Relaxed structures from a DFT study of the reaction Hf-O-H* + LaCp3 → Hf-O-La(C5H5)2* + CpH (next cycle's ligand exchange; following O-H* + HfCl4 → O-HfCl3* + HCl and then O-HfCl3* + H2O → O-HfCl2(OH)* + HCl and then O-HfCl2(OH)* + H2O → O-HfCl(OH)2* + HCl and then O-HfCl(OH)2* + H2O → O-Hf(OH)3* + HCl; the grafted Hf is bonded to one O and one OH of the surface) on α-cristobalite SiO2(101) with 4.9 single silanols per nm²

They can include metastable forms and reference structures, such as a clean host or a free molecule. Learned potentials proposed many of the starting structures, and made any amorphous part.

A slab (C10H27HfLaO67Si32), relaxed in r2SCAN+rVV10 with the first 40 atoms held:
138
Lattice="12.8567 0 0 -2.0524 12.6918 0 0 0 27.5" pbc="T T F"
H 7.08 2.814 6
H 3.353 5.987 6
H -0.375 9.16 6
H 8.755 12.333 6
H 1.73 0.184 6.474
H 10.859 3.357 6.474
H 7.132 6.53 6.474
H 3.405 9.703 6.474
O 5.86 1.102 7.332
O 2.133 4.275 7.332
O 11.262 7.448 7.332
O 7.535 10.621 7.332
Si 6.589 2.542 7.355
Si 2.862 5.715 7.355
Si -0.866 8.888 7.355
Si 8.264 12.061 7.355
Si 2.254 0.294 7.843
O 9.266 0.518 7.774
Si 11.383 3.467 7.843
O 5.539 3.691 7.774
Si 7.656 6.64 7.843
O 1.812 6.864 7.774
Si 3.929 9.813 7.843
O 10.942 10.037 7.774
O 0 2.816 7.898
O 9.129 5.989 7.898
O 5.402 9.162 7.898
O 1.675 12.335 7.898
Si 5.232 0.017 8.345
O 2.383 1.84 8.29
Si 1.505 3.19 8.345
O 11.512 5.013 8.29
Si 10.634 6.363 8.345
O 7.785 8.186 8.29
Si 6.907 9.536 8.345
O 4.058 11.358 8.29
O 7.806 2.577 8.414
O 4.078 5.75 8.414
O 0.351 8.923 8.414
O 9.48 12.096 8.414
Si 1.646 8.062 8.846
Si 9.109 1.722 8.854
O 10.408 2.679 8.862
Si 5.377 4.891 8.852
O 6.677 5.851 8.863
O 2.952 9.015 8.866
Si 10.783 11.237 8.857
O -0.774 12.194 8.865
O 5.192 0.671 9.81
O 1.537 3.846 9.816
O 10.699 7.029 9.806
O 6.892 10.155 9.85
O 5.205 4.305 10.348
O 1.415 7.446 10.319
O 8.952 1.172 10.366
O 10.613 10.664 10.362
O 0.167 2.141 11.247
O 9.2 5.361 11.158
Si 10.008 6.76 11.225
Si 4.599 0.479 11.296
Si 0.896 3.588 11.268
O 5.401 8.595 11.339
Si 6.247 9.979 11.324
O 1.813 11.729 11.396
O 8.979 7.965 11.539
O 3.566 1.67 11.648
O -0.169 4.762 11.597
O 5.313 11.227 11.724
Si 1.922 7.647 11.839
Si 9.462 1.419 11.888
Si 5.688 4.537 11.876
Si -1.74 10.851 11.895
O 3.386 6.992 12.032
O 10.927 0.8 12.137
O 7.168 3.944 12.134
O -0.267 10.246 12.133
O 9.582 2.994 12.241
O 5.818 6.119 12.202
O 2.094 9.209 12.186
O 5.853 0.626 12.292
Si 8.712 4.345 12.328
O -1.649 12.407 12.301
Si 12.483 1.126 12.397
O 2.05 3.668 12.393
O 11.142 6.763 12.375
Si 4.902 7.435 12.355
O 7.44 9.909 12.436
Si 1.289 10.596 12.439
Si -0.395 5.892 12.735
Si 8.783 9.057 12.707
Si 3.357 2.797 12.805
O 0.877 6.889 12.82
O 10.054 10.04 12.832
Si 5.055 12.431 12.807
O 8.425 0.682 12.872
O 4.651 3.782 12.854
O 8.95 5.108 13.761
O -0.136 1.819 13.851
O 5.103 7.946 13.889
O 1.594 11.06 13.942
H 8.689 7.252 14.047
H 9.847 5.027 14.119
O 8.508 8.207 14.105
H 0.769 1.781 14.197
O 2.989 2.153 14.232
O -0.766 5.187 14.156
O 4.683 11.886 14.249
H -0.377 4.324 14.34
H 4.475 8.587 14.326
H 3.631 1.603 14.752
H 4.915 10.388 14.897
H 7.447 11.938 14.902
H 6.613 5.367 15.161
Hf 2.936 11.405 15.33
H 5.541 1.282 15.547
O 4.367 9.789 15.459
H 9.622 10.462 15.463
O 4.786 0.689 15.586
C 7.625 11.382 15.812
La 6.676 8.713 15.939
C 6.578 5.902 16.1
C 8.77 10.609 16.11
H 4.399 6.212 16.413
H 8.731 6.07 16.652
C 5.414 6.345 16.761
C 7.695 6.282 16.879
C 6.774 11.342 16.94
O 2.125 10.814 16.969
H 5.831 11.86 17.04
C 8.62 10.08 17.408
H 2.105 10.327 17.788
C 5.809 7.004 17.948
H 9.336 9.458 17.927
C 7.383 10.534 17.924
C 7.22 6.96 18.023
H 5.148 7.446 18.681
H 7.825 7.361 18.823
H 6.988 10.323 18.908

A slab (C10H27HfLaO67Si32), relaxed in r2SCAN+rVV10 with the first 40 atoms held:
138
Lattice="12.8567 0 0 -2.0524 12.6918 0 0 0 27.5" pbc="T T F"
H 7.08 2.814 6
H 3.353 5.987 6
H -0.375 9.16 6
H 8.755 12.333 6
H 1.73 0.184 6.474
H 10.859 3.357 6.474
H 7.132 6.53 6.474
H 3.405 9.703 6.474
O 5.86 1.102 7.332
O 2.133 4.275 7.332
O 11.262 7.448 7.332
O 7.535 10.621 7.332
Si 6.589 2.542 7.355
Si 2.862 5.715 7.355
Si -0.866 8.888 7.355
Si 8.264 12.061 7.355
Si 2.254 0.294 7.843
O 9.266 0.518 7.774
Si 11.383 3.467 7.843
O 5.539 3.691 7.774
Si 7.656 6.64 7.843
O 1.812 6.864 7.774
Si 3.929 9.813 7.843
O 10.942 10.037 7.774
O 0 2.816 7.898
O 9.129 5.989 7.898
O 5.402 9.162 7.898
O 1.675 12.335 7.898
Si 5.232 0.017 8.345
O 2.383 1.84 8.29
Si 1.505 3.19 8.345
O 11.512 5.013 8.29
Si 10.634 6.363 8.345
O 7.785 8.186 8.29
Si 6.907 9.536 8.345
O 4.058 11.358 8.29
O 7.806 2.577 8.414
O 4.078 5.75 8.414
O 0.351 8.923 8.414
O 9.48 12.096 8.414
Si 9.108 1.721 8.845
Si 1.65 8.064 8.842
Si 10.779 11.236 8.849
O 10.408 2.676 8.864
Si 5.378 4.893 8.854
O 6.679 5.849 8.862
O 2.951 9.023 8.864
O -0.775 12.192 8.864
O 5.252 0.662 9.828
O 1.524 3.821 9.833
O 10.641 7.017 9.82
O 6.925 10.151 9.838
O 8.933 1.129 10.339
O 1.461 7.449 10.319
O 10.577 10.641 10.334
O 5.194 4.322 10.353
Si 4.586 0.444 11.277
O 0.12 2.185 11.314
Si 0.894 3.605 11.303
O 9.2 5.38 11.264
Si 9.999 6.787 11.281
O 5.469 8.547 11.348
Si 6.305 9.926 11.305
O 1.748 11.725 11.264
O -0.121 4.816 11.638
O 8.995 8 11.643
O 5.312 11.168 11.639
O 3.609 1.662 11.653
Si 9.476 1.382 11.844
Si 1.978 7.684 11.83
Si -1.744 10.856 11.846
Si 5.712 4.536 11.875
O -0.283 10.192 12.028
O 10.917 0.712 12.083
O 7.173 3.884 12.081
O 3.428 7.026 12.077
O 2.138 9.26 12.142
O 9.596 2.949 12.178
O 5.843 6.101 12.248
O -1.588 12.422 12.187
Si 1.248 10.599 12.321
O 5.774 0.441 12.393
Si 12.462 1.085 12.39
O 2.068 3.631 12.415
Si 8.71 4.29 12.36
O 11.177 6.776 12.381
Si 4.955 7.439 12.426
O 7.468 9.964 12.423
Si 5.095 12.36 12.692
O 8.401 0.653 12.825
Si 3.393 2.791 12.808
Si -0.341 5.955 12.77
O 0.913 6.981 12.82
Si 8.812 9.126 12.801
O 10.078 10.125 12.845
O 4.675 3.779 12.857
O 1.495 11.158 13.812
O 12.589 1.633 13.904
O 8.853 4.877 13.863
O 5.181 7.965 13.934
H 0.607 1.873 14.232
H 9.744 5.009 14.21
O -0.584 5.264 14.211
O 4.804 11.681 14.19
O 3.088 2.134 14.251
O 8.669 8.487 14.279
H 7.92 7.902 14.425
H 4.589 8.596 14.417
H 5.304 10.882 14.415
H 3.765 1.611 14.724
H 2.509 6.293 14.829
H -0.057 5.593 14.953
Hf 2.804 11.297 15.242
H 0.456 7.968 15.293
O 3.8 9.651 15.475
O 4.965 0.549 15.666
C 2.014 6.445 15.779
H 5.636 1.157 15.979
C 0.925 7.318 16.02
O 1.856 10.696 16.94
C 2.338 5.807 16.999
H 3.108 5.061 17.137
C 0.578 7.212 17.389
La 3.089 8.525 17.35
H 1.244 11.235 17.444
H -0.229 7.74 17.879
C 1.446 6.275 17.989
H 6.441 8.765 18.035
C 5.567 8.814 18.67
H 5.095 10.987 18.691
H 1.42 5.956 19.021
C 4.857 9.983 19.012
H 5.264 6.687 19.265
C 4.943 7.719 19.313
C 3.793 9.613 19.868
C 3.851 8.215 20.06
H 3.08 10.289 20.321
H 3.186 7.629 20.677

A slab (C10H27HfLaO67Si32), relaxed in r2SCAN+rVV10 with the first 40 atoms held:
138
Lattice="12.8567 0 0 -2.0524 12.6918 0 0 0 27.5" pbc="T T F"
H 7.08 2.814 6
H 3.353 5.987 6
H -0.375 9.16 6
H 8.755 12.333 6
H 1.73 0.184 6.474
H 10.859 3.357 6.474
H 7.132 6.53 6.474
H 3.405 9.703 6.474
O 5.86 1.102 7.332
O 2.133 4.275 7.332
O 11.262 7.448 7.332
O 7.535 10.621 7.332
Si 6.589 2.542 7.355
Si 2.862 5.715 7.355
Si -0.866 8.888 7.355
Si 8.264 12.061 7.355
Si 2.254 0.294 7.843
O 9.266 0.518 7.774
Si 11.383 3.467 7.843
O 5.539 3.691 7.774
Si 7.656 6.64 7.843
O 1.812 6.864 7.774
Si 3.929 9.813 7.843
O 10.942 10.037 7.774
O 0 2.816 7.898
O 9.129 5.989 7.898
O 5.402 9.162 7.898
O 1.675 12.335 7.898
Si 5.232 0.017 8.345
O 2.383 1.84 8.29
Si 1.505 3.19 8.345
O 11.512 5.013 8.29
Si 10.634 6.363 8.345
O 7.785 8.186 8.29
Si 6.907 9.536 8.345
O 4.058 11.358 8.29
O 7.806 2.577 8.414
O 4.078 5.75 8.414
O 0.351 8.923 8.414
O 9.48 12.096 8.414
Si 9.108 1.72 8.847
Si 1.651 8.065 8.844
Si 10.779 11.236 8.848
O 10.408 2.676 8.865
Si 5.378 4.893 8.855
O 6.68 5.849 8.863
O 2.952 9.023 8.864
O -0.775 12.191 8.865
O 5.248 0.656 9.829
O 1.513 3.829 9.829
O 10.64 7.018 9.819
O 6.934 10.171 9.828
O 8.937 1.12 10.338
O 1.464 7.462 10.327
O 10.577 10.639 10.335
O 5.199 4.323 10.355
Si 4.603 0.428 11.288
O 0.155 2.154 11.309
Si 0.907 3.587 11.305
O 9.255 5.355 11.287
Si 10.028 6.774 11.291
O 5.53 8.513 11.308
Si 6.32 9.918 11.291
O 1.78 11.699 11.284
O 5.301 11.127 11.648
O 3.615 1.635 11.67
O -0.132 4.765 11.681
O 9.008 7.972 11.667
Si 9.484 1.348 11.846
Si 1.999 7.671 11.837
Si -1.726 10.838 11.841
Si 5.728 4.52 11.876
O 3.464 7.033 12.046
O -0.267 10.172 12.017
O 10.935 0.688 12.07
O 7.196 3.876 12.063
O 9.604 2.912 12.197
O 2.144 9.24 12.195
O -1.577 12.397 12.211
O 5.862 6.083 12.264
Si 1.261 10.589 12.349
O 5.807 0.437 12.384
Si 12.476 1.067 12.385
O 2.094 3.628 12.397
Si 8.732 4.264 12.368
O 11.23 6.801 12.366
Si 4.989 7.434 12.402
O 7.498 9.976 12.395
Si 5.1 12.318 12.709
O 8.426 0.595 12.826
Si 3.405 2.777 12.814
Si -0.319 5.937 12.782
O 0.962 6.926 12.82
Si 8.818 9.122 12.795
O 4.702 3.747 12.855
O 10.11 10.093 12.856
O 1.451 11.155 13.84
O -0.257 1.62 13.9
O 8.868 4.843 13.876
O 5.231 8.011 13.892
H 0.602 1.947 14.196
H 9.76 4.94 14.23
O -0.572 5.243 14.226
O 4.791 11.661 14.202
O 3.072 2.143 14.256
H -1.058 8.523 14.282
O 8.633 8.518 14.287
H 7.826 8.014 14.437
H 4.624 8.6 14.39
H 5.307 10.891 14.475
H 3.765 1.645 14.75
H -0.492 5.841 14.98
H 1.433 8.2 15.227
C -0.791 8.216 15.285
Hf 2.692 11.395 15.342
H 5.796 1.203 15.433
O 4.999 0.677 15.517
O 3.848 9.723 15.544
C 0.52 8.051 15.787
H 10.078 7.914 16.234
C 11.155 7.893 16.323
H 3.617 9.126 16.261
O 1.528 11.075 16.793
C 0.423 7.654 17.139
La -0.513 10.315 17.123
C -0.952 7.549 17.466
H 1.249 7.434 17.8
H 9.576 12.064 18.265
H 11.504 7.246 18.422
H 1.095 0.661 18.681
C 10.452 11.656 18.749
C -1.184 12.338 18.974
H 9.799 9.6 19.297
C 10.565 10.362 19.299
C -0.32 11.466 19.666
C -0.997 10.239 19.857
H 0.691 11.691 19.976
H -0.608 9.372 20.371
